Relaxed structures: R-3 BiI3(0001) on P63/mmc LaSeF(0001)

2 cells of BiI3(0001) on 6 of LaSeF(0001), with [1-210] along [01-10]; the film is strained by −3.6% and −3.6% in the plane and +3.2% along its normal. The learned potential PET-MAD placed the film on the substrate, for up to three pairs of terminations. DFT then relaxed up to 6 Å on each side of the interface, with the rest of the substrate held and the rest of the film rigid, and the same atoms of each slab alone.

The interface (12 Bi, 30 F, 36 I, 30 La and 30 Se atoms), relaxed in r2SCAN+rVV10:
138
Lattice="-6.308 -3.642 0 6.308 -10.9259 0 0 0 56" pbc="T T F"
F 0.569 -11.816 7.125
F -1.533 -8.174 7.125
F -3.636 -4.532 7.125
La -0.212 -9.84 8.233
La -2.314 -6.198 8.233
La -4.417 -2.556 8.233
Se 2.068 -10.947 9.831
Se -0.035 -7.305 9.831
Se -2.137 -3.663 9.831
Se 4.205 -7.284 9.908
Se 2.102 -3.642 9.908
Se -0.001 0 9.908
La -0.004 -12.146 11.924
F 0.03 -9.697 11.94
F 4.189 -9.725 11.904
La -2.107 -8.504 11.924
La 2.117 -8.495 11.902
F -2.073 -6.056 11.94
F 2.086 -6.083 11.904
La -4.209 -4.863 11.924
La 0.014 -4.853 11.902
F -4.175 -2.413 11.94
F -0.017 -2.442 11.904
La -2.089 -1.211 11.902
Se 2.103 -10.926 13.971
Se 0 -7.284 13.971
Se 4.205 -7.284 13.971
Se -2.103 -3.642 13.971
Se 2.103 -3.642 13.971
Se 0 0 13.971
F 0 -12.14 16.02
La 0 -9.712 16.02
La 4.205 -9.712 16.02
F -2.103 -8.498 16.02
F 2.103 -8.498 16.02
La -2.103 -6.07 16.02
La 2.103 -6.07 16.02
F -4.205 -4.856 16.02
F 0 -4.856 16.02
La -4.205 -2.428 16.02
La 0 -2.428 16.02
F -2.103 -1.214 16.02
Se 2.103 -10.926 18.068
Se 0 -7.284 18.068
Se 4.205 -7.284 18.068
Se -2.103 -3.642 18.068
Se 2.103 -3.642 18.068
Se 0 0 18.068
La 0 -12.14 20.116
F 0 -9.712 20.116
F 4.205 -9.712 20.116
La -2.103 -8.498 20.116
La 2.103 -8.498 20.116
F -2.103 -6.07 20.116
F 2.103 -6.07 20.116
La -4.205 -4.856 20.116
La 0 -4.856 20.116
F -4.205 -2.428 20.116
F 0 -2.428 20.116
La -2.103 -1.214 20.116
Se 2.103 -10.926 22.164
Se 0 -7.284 22.164
Se 4.205 -7.284 22.164
Se -2.103 -3.642 22.164
Se 2.103 -3.642 22.164
Se 0 0 22.164
F -0.014 -12.147 24.235
La 0.022 -9.697 24.202
La 4.205 -9.712 24.208
F -2.121 -8.51 24.234
F 2.129 -8.482 24.214
La -2.083 -6.058 24.204
La 2.097 -6.072 24.21
F -4.226 -4.864 24.235
F 0.024 -4.842 24.213
La -4.183 -2.415 24.202
La -0.005 -2.431 24.21
F -2.077 -1.198 24.214
Se 2.139 -10.904 26.232
Se 0.024 -7.267 26.233
Se -2.076 -3.628 26.233
Se 0.008 -14.554 26.316
Se -2.089 -10.923 26.317
Se -4.195 -7.276 26.308
La 0.231 -12.004 27.882
La -1.892 -8.382 27.873
La -4.001 -4.727 27.873
F -0.458 -9.97 28.921
F -2.602 -6.354 28.936
F -4.659 -2.688 28.919
I 1.792 -11.084 31.135
I 3.711 -7.495 31.077
I 1.673 -3.861 31.147
I -0.458 -0.269 31.083
I -0.49 -7.404 31.209
I -2.483 -3.968 31.215
Bi 1.68 -13.572 32.922
Bi -0.423 -9.925 32.918
Bi 1.69 -6.272 33.042
Bi -0.409 -2.639 33.045
I -0.476 -12.379 34.785
I 3.754 -12.312 34.833
I 1.699 -8.764 34.829
I -2.48 -8.67 34.844
I -4.575 -5.061 34.849
I -0.427 -5.068 34.916
I -0.421 -7.528 38.246
I 3.822 -7.491 38.241
I -2.486 -3.849 38.241
I -0.421 -0.244 38.246
I 1.671 -11.113 38.252
I 1.671 -3.829 38.252
Bi 1.693 -13.569 40.106
Bi 3.797 -9.923 40.119
Bi -2.511 -6.281 40.119
Bi 1.692 -6.285 40.106
I -0.399 -12.319 41.979
I -2.492 -8.734 41.977
I 1.663 -8.716 41.98
I -4.646 -5.074 41.98
I -0.399 -5.035 41.979
I -2.492 -1.45 41.977
I 1.688 -11.184 45.327
I 5.941 -11.119 45.321
I -0.367 -7.477 45.321
I 3.758 -7.468 45.331
I 1.688 -3.9 45.327
I -2.55 -3.826 45.331
Bi -0.407 -9.92 47.177
Bi 3.798 -9.925 47.182
Bi -2.51 -6.283 47.182
Bi -0.407 -2.636 47.177
I -0.382 -12.37 49.037
I 3.752 -12.374 49.026
I -2.556 -8.733 49.026
I 1.7 -8.657 49.027
I -0.382 -5.086 49.037
I -4.608 -5.015 49.027

The strained slab of R-3 BiI3(0001) alone (12 Bi and 36 I atoms), relaxed in r2SCAN+rVV10:
48
Lattice="-6.308 -3.642 0 6.308 -10.9259 0 0 0 32" pbc="T T F"
I 1.763 -11.077 7.071
I 5.89 -11.071 7.07
I 3.822 -7.499 7.072
I -0.42 -7.43 7.072
I -2.485 -3.862 7.074
I 1.764 -3.793 7.068
Bi 1.72 -13.527 8.922
Bi -0.381 -9.88 8.925
Bi 1.722 -6.242 8.922
Bi -0.381 -2.597 8.924
I -0.426 -12.332 10.773
I 3.826 -12.267 10.776
I 1.755 -8.693 10.782
I -2.481 -8.626 10.78
I -4.551 -5.053 10.781
I -0.422 -5.047 10.776
I 1.701 -11.064 14.147
I 5.917 -11.12 14.141
I -0.391 -7.478 14.141
I 3.852 -7.442 14.136
I -2.456 -3.8 14.136
I 1.701 -3.78 14.147
Bi 1.723 -13.519 16.001
Bi 3.827 -9.873 16.014
Bi -2.481 -6.231 16.014
Bi 1.722 -6.235 16.001
I -0.369 -12.269 17.874
I 3.846 -12.326 17.872
I -2.462 -8.684 17.872
I 1.693 -8.666 17.875
I -4.615 -5.024 17.875
I -0.369 -4.985 17.874
I 1.718 -11.135 21.222
I 5.971 -11.069 21.216
I -0.337 -7.427 21.216
I 3.788 -7.418 21.227
I 1.718 -3.851 21.222
I -2.52 -3.776 21.227
Bi -0.377 -9.87 23.072
Bi 3.828 -9.875 23.077
Bi -2.48 -6.233 23.077
Bi -0.377 -2.586 23.072
I -0.352 -12.32 24.932
I 3.782 -12.325 24.921
I -2.526 -8.683 24.921
I 1.73 -8.607 24.922
I -4.578 -4.965 24.922
I -0.352 -5.036 24.932

The interface (12 Bi, 30 F, 36 I, 30 La and 30 Se atoms), relaxed in r2SCAN+rVV10:
138
Lattice="-6.308 -3.642 0 6.308 -10.9259 0 0 0 53.76" pbc="T T F"
Se -1.974 -10.852 6.529
Se -4.077 -7.21 6.529
Se -6.18 -3.568 6.529
F 1.833 -8.653 7.814
F -0.27 -5.011 7.814
F -2.372 -1.369 7.814
La 4.299 -9.659 8.114
La 2.196 -6.018 8.114
La 0.093 -2.376 8.114
F 0.099 -12.086 8.452
F -2.004 -8.444 8.452
F -4.106 -4.803 8.452
La -0.099 -9.772 8.557
La -2.202 -6.13 8.557
La -4.304 -2.488 8.557
Se 2.168 -10.886 10.389
Se 4.134 -7.325 10.425
Se 0.065 -7.244 10.389
Se 2.031 -3.683 10.425
Se -2.038 -3.602 10.389
Se -0.072 -0.041 10.425
La 0 -12.14 12.457
F 0 -9.712 12.457
F 4.205 -9.712 12.457
La -2.103 -8.498 12.457
La 2.103 -8.498 12.457
F -2.103 -6.07 12.457
F 2.103 -6.07 12.457
La -4.205 -4.856 12.457
La 0 -4.856 12.457
F -4.205 -2.428 12.457
F 0 -2.428 12.457
La -2.103 -1.214 12.457
Se 2.103 -10.926 14.505
Se 0 -7.284 14.505
Se 4.205 -7.284 14.505
Se -2.103 -3.642 14.505
Se 2.103 -3.642 14.505
Se 0 0 14.505
F 0 -12.14 16.553
La 0 -9.712 16.553
La 4.205 -9.712 16.553
F -2.103 -8.498 16.553
F 2.103 -8.498 16.553
La -2.103 -6.07 16.553
La 2.103 -6.07 16.553
F -4.205 -4.856 16.553
F 0 -4.856 16.553
La -4.205 -2.428 16.553
La 0 -2.428 16.553
F -2.103 -1.214 16.553
Se 2.103 -10.926 18.602
Se 0 -7.284 18.602
Se 4.205 -7.284 18.602
Se -2.103 -3.642 18.602
Se 2.103 -3.642 18.602
Se 0 0 18.602
La 0 -12.14 20.65
F 0 -9.712 20.65
F 4.205 -9.712 20.65
La -2.103 -8.498 20.65
La 2.103 -8.498 20.65
F -2.103 -6.07 20.65
F 2.103 -6.07 20.65
La -4.205 -4.856 20.65
La 0 -4.856 20.65
F -4.205 -2.428 20.65
F 0 -2.428 20.65
La -2.103 -1.214 20.65
Se 2.038 -10.966 22.681
Se -2.02 -10.878 22.727
Se -0.067 -7.321 22.681
Se -4.128 -7.237 22.73
Se -2.171 -3.682 22.684
Se -6.229 -3.599 22.729
La 4.12 -9.764 24.562
La 2.016 -6.121 24.563
La -0.095 -2.485 24.572
F 2.215 -8.435 24.651
F 0.107 -4.796 24.669
F -1.996 -1.153 24.668
La 2.19 -13.301 24.931
La 0.095 -9.659 24.922
La -2.012 -6.023 24.93
F -0.256 -12.292 25.275
F -2.363 -8.643 25.275
F -4.477 -5.011 25.283
Se 2.22 -10.852 26.534
Se 0.123 -7.224 26.534
Se -2 -3.585 26.542
I 4.341 -9.647 29.326
I 2.241 -6.019 29.328
I 0.119 -9.666 29.379
I 0.224 -2.326 29.444
I -2.076 -5.981 29.477
I -4.106 -2.475 29.472
Bi 0.104 -12.092 31.248
Bi -1.991 -8.463 31.249
Bi 0.135 -4.811 31.257
Bi -1.976 -1.153 31.257
I -2.039 -10.905 33.122
I 2.24 -10.824 33.093
I 0.176 -7.258 33.09
I -4.088 -7.207 33.134
I -6.169 -3.617 33.134
I -2.002 -3.601 33.098
I 4.32 -9.696 36.506
I 0.104 -9.64 36.512
I -1.988 -6.054 36.506
I 2.255 -6.018 36.502
I -4.053 -2.376 36.502
I 0.104 -2.356 36.512
Bi 0.126 -12.095 38.367
Bi 2.23 -8.449 38.38
Bi -4.078 -4.807 38.38
Bi 0.126 -4.811 38.367
I 2.249 -10.903 40.237
I -1.966 -10.845 40.239
I -4.059 -7.261 40.237
I 0.096 -7.242 40.24
I -6.213 -3.6 40.24
I -1.966 -3.561 40.239
I 2.191 -13.278 43.592
I 0.121 -9.711 43.588
I 4.374 -9.645 43.581
I -1.934 -6.003 43.581
I 2.191 -5.994 43.592
I 0.121 -2.427 43.588
Bi 2.231 -8.451 45.443
Bi -1.974 -8.446 45.438
Bi -4.077 -4.81 45.443
Bi -1.974 -1.163 45.438
I 0.133 -14.467 47.288
I -1.949 -10.897 47.297
I 2.185 -10.901 47.286
I -4.123 -7.259 47.286
I 0.133 -7.184 47.288
I -1.949 -3.613 47.297
